Relaxed crystal structures

Zr6Al24C24O (P31m), no spin, relaxed in r2SCAN:
{"group": "P31m", "cell": {"a": 5.818, "c": 22.052}, "sites": [["O", "1a", 0, 0, 0.4618], ["Zr", "1a", 0, 0, 0.0614], ["Zr", "2b", "1/3", "2/3", 0.0614], ["Al", "1a", 0, 0, 0.545], ["Al", "2b", "1/3", "2/3", 0.5468], ["Al", "1a", 0, 0, 0.7321], ["Al", "2b", "1/3", "2/3", 0.7312], ["C", "1a", 0, 0, 0.6323], ["C", "2b", "1/3", "2/3", 0.6355], ["C", "1a", 0, 0, 0.8754], ["C", "2b", "1/3", "2/3", 0.8753], ["Al", "3c", 0.333, 0, 0.1653], ["Al", "3c", 0.3334, 0, 0.8344], ["Al", "3c", 0.3327, 0, 0.3509], ["Al", "3c", 0.3345, 0, 0.6484], ["C", "3c", 0.3333, 0, -0.0001], ["C", "3c", 0.3828, 0, 0.5056], ["C", "3c", 0.3328, 0, 0.253], ["C", "3c", 0.3325, 0, 0.7467], ["Zr", "3c", 0.6667, 0, 0.9383], ["Al", "3c", 0.6785, 0, 0.4547], ["Al", "3c", 0.6661, 0, 0.2685], ["C", "3c", 0.6645, 0, 0.3658], ["C", "3c", 0.6666, 0, 0.1244]]}
